Relaxed structures from a DFT study of S on As's site at the perfect screw dislocation in GaAs (F-43m)

They can include metastable forms and reference structures, such as a clean host or a free molecule. Learned potentials proposed many of the starting structures, and made any amorphous part.

The defect in the dipole's cell (As287Ga288S, charge +1), relaxed in r2SCAN:
576
Lattice="21.2493 -19.6576 2.0034 20.655 19.6576 -2.0062 0 0 16.0337" pbc="T T T"
Ga 30.106 10.236 -0.976
Ga 13.838 6.888 -0.676
As 13.842 9.343 -0.745
As 27.781 9.456 -0.748
As 25.468 6.182 -0.557
Ga 16.155 10.177 -0.596
Ga 23.121 10.263 -0.567
As 16.153 12.633 -0.56
Ga 25.429 13.557 -0.593
As 18.51 6.124 -0.503
Ga 20.818 6.967 -0.486
As 20.809 9.421 -0.528
As 23.113 12.718 -0.506
Ga 18.462 13.474 -0.472
Ga 18.541 3.672 -0.359
As 18.439 15.928 -0.325
Ga 20.739 16.783 -0.295
Ga 40.734 0.401 0.025
As 20.662 19.232 -0.03
Ga 5.79 0.481 0.111
Ga 29.975 0.582 0.263
As 25.697 -3.658 0.388
Ga 14.123 -2.955 0.381
As 5.688 2.921 0.384
Ga 35.994 3.613 0.429
Ga 28.011 -2.82 0.471
As 33.675 2.726 0.58
Ga 8.004 3.694 0.62
As 11.854 -3.883 0.692
As 8.009 6.16 0.734
As 30.402 -6.947 0.839
Ga 11.812 -6.297 0.771
Ga 31.293 6.97 0.887
As 10.334 9.4 0.984
As 31.293 9.42 0.979
As 9.46 -6.969 1.118
Ga 10.329 6.938 1.064
Ga 32.709 -6.149 1.2
As 28.956 6.252 1.239
Ga 12.664 10.173 1.21
As 32.694 -3.659 1.295
As 12.728 2.784 1.331
Ga 28.958 3.833 1.289
Ga 26.612 10.281 1.292
As 15.017 6.091 1.375
Ga 24.295 7.003 1.449
As 17.323 9.379 1.426
As 24.294 9.456 1.422
As 26.616 12.74 1.364
Ga 14.98 13.447 1.429
Ga 7.04 -2.768 1.528
Ga 15.031 3.633 1.521
As 21.988 6.157 1.526
Ga 17.33 6.923 1.477
Ga 19.634 10.218 1.477
As 19.624 12.673 1.527
Ga 21.933 13.515 1.523
As 4.739 -3.641 1.585
Ga 35.03 -2.934 1.583
As 26.69 2.897 1.605
As 10.713 -0.569 1.659
As 19.713 2.851 1.682
Ga 22.012 3.702 1.666
As 21.898 15.967 1.681
As 34.891 -0.487 1.905
Ga 12.946 0.369 1.918
Ga 26.608 0.425 1.907
As 17.504 -0.453 2.024
As 24.34 -0.397 1.986
Ga 2.285 0.437 2.004
Ga 19.796 0.404 1.971
Ga 37.22 0.372 2.005
As 6.958 -0.334 2.095
As 20.007 -16.807 2.291
Ga 22.312 -15.953 2.307
As 22.198 -3.691 2.289
Ga 17.571 -2.904 2.275
Ga 24.498 -2.838 2.328
As 22.285 -13.499 2.443
As 19.923 -6.988 2.442
Ga 22.233 -6.145 2.447
As 15.27 -3.752 2.403
As 37.167 2.813 2.387
Ga 4.535 3.73 2.407
Ga 17.632 -12.741 2.489
Ga 24.597 -12.662 2.517
As 17.62 -10.285 2.54
As 24.594 -10.204 2.547
Ga 19.936 -9.444 2.491
Ga 15.282 -6.205 2.537
As 15.312 -13.584 2.584
As 26.91 -6.904 2.606
As 29.263 -3.624 2.611
Ga 10.612 -2.914 2.611
Ga 26.907 -9.362 2.68
As 9.176 3.012 2.722
Ga 32.532 3.651 2.705
Ga 12.97 -9.474 2.755
As 12.97 -7.027 2.772
Ga 29.24 -6.101 2.786
As 32.458 6.101 2.827
Ga 30.035 0.634 2.874
Ga 30.111 10.251 3.037
Ga 9.076 0.607 3.068
As 11.523 6.107 3.136
As 33.918 -7.031 3.198
Ga 8.288 -6.099 3.187
S 30.138 3.034 3.238
Ga 11.525 3.64 3.23
Ga 13.84 6.918 3.337
Ga 27.764 7.02 3.275
As 13.83 9.38 3.267
As 27.782 9.47 3.271
As 8.315 -3.63 3.362
Ga 31.552 -2.897 3.352
As 25.458 6.193 3.45
Ga 16.15 10.189 3.412
Ga 23.117 10.255 3.443
As 16.142 12.646 3.448
Ga 25.425 13.548 3.409
As 18.502 6.113 3.504
Ga 20.811 6.959 3.52
As 20.805 9.414 3.479
As 23.111 12.709 3.5
Ga 18.454 13.483 3.538
As 36.22 -3.755 3.569
Ga 3.544 -2.835 3.649
As 16.219 2.81 3.585
Ga 18.529 3.657 3.65
Ga 25.477 3.744 3.567
Ga 38.522 -2.907 3.696
As 23.183 2.887 3.689
As 18.424 15.939 3.688
Ga 20.726 16.79 3.719
As 38.455 -0.455 3.947
As 27.922 -0.302 3.887
As 3.386 -0.396 3.991
As 20.959 -0.425 3.999
Ga 16.264 0.371 3.967
Ga 23.234 0.438 3.97
Ga 40.749 0.402 4.001
As 20.634 19.239 3.995
As 13.937 -0.483 4.069
Ga 5.654 0.438 4.076
Ga 33.903 0.354 4.054
As 23.48 -16.772 4.287
Ga 18.829 -15.997 4.327
As 18.737 -3.729 4.293
Ga 21.036 -2.875 4.264
As 31.654 -0.533 4.325
Ga 18.761 -6.183 4.44
As 25.7 -3.627 4.394
Ga 14.079 -2.927 4.388
As 5.71 2.906 4.395
Ga 35.969 3.636 4.443
As 18.802 -13.542 4.472
As 25.762 -13.474 4.528
Ga 21.117 -12.696 4.456
As 21.107 -10.239 4.497
Ga 23.423 -9.397 4.535
As 16.451 -7.026 4.527
As 23.415 -6.937 4.475
Ga 28.006 -2.759 4.454
Ga 14.15 -12.772 4.635
Ga 16.456 -9.481 4.562
Ga 25.731 -6.093 4.566
As 33.646 2.771 4.638
Ga 28.076 -12.655 4.7
As 14.14 -10.32 4.708
As 28.076 -10.202 4.706
As 11.745 -3.663 4.678
Ga 7.998 3.832 4.681
Ga 11.76 -6.147 4.772
As 7.988 6.254 4.757
Ga 30.402 -9.424 4.936
As 30.41 -6.967 4.852
Ga 31.289 6.94 4.911
As 10.338 9.413 4.994
As 31.287 9.398 4.981
As 9.451 -6.945 5.135
Ga 10.334 6.954 5.07
Ga 32.759 -6.289 5.192
As 28.967 6.159 5.22
As 32.798 -3.866 5.27
Ga 12.662 10.187 5.251
Ga 26.599 10.29 5.301
As 12.721 2.733 5.369
Ga 28.901 3.717 5.419
As 15.012 6.073 5.379
As 17.322 9.375 5.43
As 24.288 9.451 5.432
As 26.6 12.74 5.376
Ga 7.06 -2.811 5.501
Ga 15.029 3.608 5.537
As 21.981 6.157 5.535
Ga 17.326 6.916 5.484
Ga 24.287 6.997 5.464
Ga 19.635 10.217 5.483
As 19.628 12.674 5.53
Ga 14.979 13.446 5.451
Ga 21.939 13.519 5.528
As 4.746 -3.657 5.585
Ga 35.073 -2.956 5.588
As 26.612 2.91 5.588
Ga 9.041 0.554 5.673
As 19.71 2.85 5.687
Ga 22.009 3.706 5.671
As 21.911 15.974 5.682
As 35.139 -0.505 5.937
Ga 19.778 0.401 5.948
Ga 26.73 0.471 5.876
As 17.497 -0.462 5.971
As 6.832 -0.391 6.025
As 24.43 -0.385 5.99
Ga 2.276 0.437 6.05
Ga 37.381 0.376 6.016
Ga 12.852 0.328 6.133
As 20.005 -16.809 6.295
Ga 22.31 -15.96 6.31
As 22.208 -3.684 6.304
Ga 17.56 -2.91 6.269
Ga 24.511 -2.829 6.345
As 22.287 -13.505 6.45
As 15.262 -3.763 6.383
As 37.179 2.811 6.379
Ga 4.53 3.728 6.388
Ga 17.632 -12.734 6.5
Ga 24.599 -12.664 6.526
Ga 19.938 -9.439 6.502
As 19.928 -6.983 6.455
Ga 15.277 -6.216 6.532
Ga 22.24 -6.14 6.458
As 15.313 -13.568 6.609
As 17.623 -10.278 6.554
As 24.589 -10.209 6.554
As 26.899 -6.928 6.609
As 29.224 -3.651 6.592
Ga 12.962 -9.484 6.73
Ga 26.907 -9.388 6.682
As 12.959 -7.03 6.718
As 9.171 2.868 6.654
Ga 29.218 -6.113 6.782
Ga 10.61 -3.016 6.825
Ga 32.435 3.655 6.786
As 31.648 -0.588 6.916
As 32.463 6.112 6.853
Ga 30.105 10.232 7.044
As 10.697 -0.591 7.083
As 11.508 6.101 7.139
Ga 8.267 -6.107 7.209
Ga 31.561 -3.017 7.165
Ga 11.481 3.638 7.205
As 33.909 -7.014 7.264
As 30.136 2.856 7.324
Ga 13.838 6.89 7.34
Ga 27.766 7.009 7.256
As 13.841 9.345 7.27
As 27.777 9.455 7.256
As 8.272 -3.652 7.402
Ga 16.154 10.177 7.421
Ga 25.428 13.557 7.425
As 18.509 6.124 7.514
As 25.459 6.182 7.456
Ga 20.817 6.966 7.533
As 20.808 9.421 7.489
Ga 23.12 10.263 7.452
As 16.152 12.634 7.456
As 23.113 12.718 7.512
Ga 18.461 13.475 7.545
As 36.212 -3.758 7.605
As 16.243 2.816 7.602
Ga 25.469 3.732 7.616
Ga 38.511 -2.907 7.72
Ga 3.56 -2.827 7.65
As 23.17 2.886 7.697
Ga 18.54 3.672 7.658
As 18.438 15.93 7.691
Ga 20.738 16.784 7.722
Ga 33.804 0.33 7.861
Ga 23.223 0.436 7.946
As 38.447 -0.459 8.019
As 3.485 -0.383 8.004
As 20.93 -0.421 7.992
As 27.78 -0.394 7.971
Ga 16.428 0.38 7.972
Ga 40.73 0.402 8.042
As 20.661 19.233 7.986
As 14.188 -0.506 8.057
Ga 5.789 0.482 8.128
As 23.472 -16.769 8.299
Ga 18.829 -15.988 8.331
As 18.722 -3.721 8.298
Ga 21.023 -2.87 8.267
Ga 29.989 0.538 8.329
Ga 18.753 -6.176 8.447
As 25.696 -3.66 8.407
Ga 14.123 -2.956 8.398
As 5.688 2.921 8.401
Ga 35.98 3.613 8.445
As 18.807 -13.538 8.478
As 25.764 -13.474 8.539
Ga 21.119 -12.697 8.461
As 21.107 -10.243 8.505
Ga 23.421 -9.405 8.544
As 16.44 -7.014 8.537
As 23.41 -6.95 8.485
Ga 28.009 -2.819 8.493
Ga 16.449 -9.47 8.572
Ga 25.724 -6.115 8.574
As 33.671 2.736 8.616
Ga 8.004 3.694 8.637
Ga 14.136 -12.741 8.653
Ga 28.071 -12.634 8.743
As 14.126 -10.281 8.719
As 28.076 -10.183 8.732
As 11.854 -3.884 8.708
Ga 11.812 -6.299 8.787
As 8.009 6.16 8.751
Ga 30.408 -9.414 8.948
As 30.402 -6.947 8.855
Ga 31.286 6.962 8.924
As 10.334 9.399 9
As 31.292 9.416 8.998
As 9.46 -6.972 9.134
Ga 10.329 6.937 9.08
Ga 32.708 -6.147 9.216
As 28.943 6.251 9.234
Ga 12.664 10.172 9.227
As 32.694 -3.659 9.313
As 12.729 2.784 9.348
Ga 28.938 3.831 9.309
Ga 26.615 10.275 9.308
As 15.017 6.092 9.392
As 17.323 9.378 9.443
As 24.295 9.455 9.439
As 26.617 12.736 9.378
Ga 14.979 13.447 9.445
Ga 7.04 -2.768 9.545
Ga 15.033 3.634 9.539
As 21.989 6.156 9.544
Ga 17.331 6.922 9.494
Ga 24.297 7.001 9.471
Ga 19.635 10.217 9.494
As 19.624 12.672 9.544
Ga 21.933 13.514 9.541
As 4.739 -3.641 9.602
Ga 35.029 -2.928 9.601
As 26.658 2.903 9.598
As 10.713 -0.569 9.676
As 19.711 2.85 9.7
Ga 22.01 3.701 9.688
As 21.898 15.966 9.698
As 34.885 -0.482 9.924
Ga 12.947 0.368 9.935
Ga 26.597 0.434 9.919
As 17.504 -0.453 10.042
As 24.334 -0.4 10.002
Ga 2.284 0.437 10.021
Ga 19.795 0.403 9.989
Ga 37.215 0.375 10.023
As 6.957 -0.334 10.112
As 20 -16.806 10.304
Ga 22.307 -15.954 10.321
As 22.194 -3.694 10.305
Ga 17.571 -2.904 10.292
Ga 24.493 -2.841 10.344
As 15.27 -3.752 10.419
As 37.167 2.816 10.4
Ga 4.533 3.729 10.422
As 22.283 -13.5 10.459
Ga 17.628 -12.742 10.506
Ga 24.595 -12.664 10.534
Ga 19.934 -9.445 10.508
As 19.921 -6.989 10.458
Ga 22.231 -6.147 10.463
As 15.31 -13.582 10.605
As 17.62 -10.285 10.558
As 24.592 -10.206 10.564
As 26.909 -6.908 10.624
Ga 15.281 -6.204 10.554
As 29.264 -3.631 10.63
Ga 10.612 -2.915 10.628
Ga 26.905 -9.365 10.697
As 9.176 3.011 10.739
Ga 12.968 -9.473 10.775
As 12.97 -7.026 10.788
Ga 29.239 -6.104 10.803
Ga 32.475 3.643 10.754
As 32.479 6.105 10.849
Ga 30.018 0.605 10.936
Ga 9.076 0.606 11.084
Ga 30.111 10.253 11.054
As 33.917 -7.032 11.214
Ga 8.289 -6.101 11.203
Ga 11.525 3.64 11.247
As 11.522 6.107 11.153
As 30.128 3.01 11.267
Ga 27.775 7.014 11.293
As 13.83 9.379 11.284
As 27.784 9.466 11.287
As 8.315 -3.631 11.377
Ga 31.559 -2.918 11.381
Ga 13.84 6.917 11.353
Ga 16.15 10.189 11.429
Ga 25.428 13.543 11.426
As 18.505 6.113 11.522
As 25.466 6.189 11.467
Ga 20.815 6.958 11.539
As 20.807 9.413 11.497
Ga 23.12 10.253 11.461
As 16.143 12.645 11.464
As 23.113 12.707 11.517
As 36.22 -3.755 11.584
As 16.222 2.811 11.604
Ga 25.484 3.737 11.586
Ga 18.454 13.483 11.555
Ga 38.521 -2.906 11.713
Ga 3.544 -2.836 11.667
As 23.186 2.888 11.709
Ga 18.534 3.657 11.671
As 18.425 15.939 11.704
Ga 20.727 16.79 11.735
As 27.904 -0.34 11.895
As 38.454 -0.454 11.963
As 3.386 -0.397 12.008
As 20.96 -0.424 12.018
Ga 16.266 0.372 11.985
Ga 23.235 0.439 11.988
Ga 40.748 0.402 12.018
As 20.635 19.239 12.011
As 13.938 -0.482 12.086
Ga 5.654 0.438 12.092
Ga 33.896 0.366 12.076
As 23.477 -16.772 12.302
Ga 18.826 -15.998 12.342
As 18.737 -3.727 12.31
Ga 21.036 -2.873 12.281
As 31.66 -0.566 12.342
As 25.687 -3.643 12.409
Ga 14.079 -2.926 12.405
As 5.708 2.906 12.411
As 18.801 -13.542 12.488
As 25.761 -13.475 12.544
Ga 21.115 -12.698 12.473
As 21.105 -10.241 12.514
As 16.454 -7.021 12.544
As 23.409 -6.944 12.492
Ga 18.763 -6.18 12.457
Ga 27.987 -2.777 12.465
Ga 35.989 3.638 12.468
Ga 16.46 -9.474 12.579
Ga 23.42 -9.402 12.551
Ga 25.724 -6.104 12.582
Ga 14.148 -12.757 12.655
Ga 28.075 -12.657 12.716
As 14.147 -10.308 12.727
As 28.075 -10.204 12.723
As 11.745 -3.662 12.695
As 33.683 2.787 12.651
Ga 7.997 3.831 12.697
Ga 11.76 -6.145 12.789
As 7.987 6.253 12.774
As 30.41 -6.972 12.869
Ga 31.285 6.948 12.915
Ga 30.401 -9.428 12.953
As 10.337 9.411 13.011
As 31.29 9.405 12.999
Ga 10.333 6.953 13.087
As 9.452 -6.944 13.152
Ga 32.761 -6.303 13.215
As 32.803 -3.885 13.296
As 28.965 6.171 13.255
Ga 12.663 10.182 13.27
Ga 26.604 10.283 13.32
As 12.722 2.734 13.386
Ga 28.947 3.713 13.364
As 15.012 6.073 13.396
As 17.322 9.375 13.446
As 26.602 12.735 13.395
Ga 7.061 -2.812 13.518
Ga 17.326 6.916 13.501
Ga 24.296 6.994 13.479
As 24.292 9.448 13.45
Ga 19.635 10.217 13.499
As 19.629 12.674 13.546
Ga 14.98 13.443 13.469
Ga 21.94 13.519 13.545
As 4.747 -3.661 13.601
Ga 35.074 -2.962 13.606
As 26.644 2.921 13.607
Ga 15.029 3.609 13.554
As 21.988 6.157 13.554
Ga 9.041 0.554 13.69
As 19.72 2.852 13.709
Ga 22.024 3.705 13.695
As 21.911 15.974 13.698
As 35.142 -0.51 13.947
Ga 26.738 0.48 13.876
As 17.5 -0.46 13.989
As 6.832 -0.391 14.042
As 24.438 -0.382 14.006
Ga 19.781 0.402 13.966
Ga 37.384 0.375 14.035
Ga 12.852 0.328 14.15
Ga 2.277 0.437 14.067
As 20.005 -16.809 14.31
Ga 22.31 -15.961 14.326
As 22.209 -3.683 14.321
Ga 17.562 -2.908 14.286
As 15.263 -3.76 14.4
Ga 24.51 -2.827 14.359
As 37.195 2.81 14.401
Ga 4.531 3.728 14.405
As 22.286 -13.506 14.466
Ga 17.635 -12.73 14.517
Ga 24.598 -12.665 14.543
Ga 19.94 -9.437 14.519
As 19.928 -6.981 14.472
Ga 15.279 -6.212 14.549
Ga 22.24 -6.139 14.475
As 15.319 -13.564 14.624
As 17.626 -10.275 14.571
As 24.588 -10.21 14.571
As 26.898 -6.932 14.625
As 29.22 -3.659 14.604
Ga 12.964 -9.478 14.746
Ga 26.906 -9.39 14.699
As 12.961 -7.025 14.735
As 9.17 2.867 14.671
Ga 29.217 -6.118 14.798
Ga 10.61 -3.015 14.842
Ga 32.453 3.656 14.778
As 31.649 -0.598 14.931
As 32.465 6.114 14.858
As 10.697 -0.591 15.1
Ga 8.267 -6.107 15.225
Ga 31.555 -3.029 15.181
Ga 11.48 3.638 15.222
As 11.507 6.101 15.156
As 33.911 -7.022 15.286
Ga 27.774 7.009 15.274
As 8.272 -3.651 15.419
As 30.138 2.888 15.357
As 36.215 -3.761 15.622
As 16.243 2.817 15.619
Ga 25.505 3.731 15.627
Ga 38.514 -2.91 15.737
Ga 3.561 -2.828 15.666
As 23.197 2.889 15.723
Ga 33.808 0.307 15.871
As 38.451 -0.462 16.036
As 3.486 -0.384 16.02
As 20.937 -0.418 16.01
As 27.782 -0.396 15.983
Ga 16.428 0.381 15.988
Ga 23.231 0.438 15.961
As 14.188 -0.505 16.074
As 23.473 -16.769 16.316
As 18.724 -3.719 16.316
Ga 21.025 -2.867 16.285
Ga 18.841 -15.988 16.353
As 18.81 -13.537 16.495
Ga 21.122 -12.696 16.479
As 21.109 -10.242 16.522
As 23.411 -6.948 16.502
Ga 18.754 -6.174 16.464
As 25.764 -13.474 16.556
Ga 16.452 -9.468 16.588
Ga 23.422 -9.403 16.561
As 16.442 -7.013 16.554
Ga 25.725 -6.114 16.59
Ga 14.14 -12.739 16.664
As 14.128 -10.28 16.734
As 28.076 -10.183 16.749
Ga 28.072 -12.634 16.761
Ga 30.408 -9.414 16.966
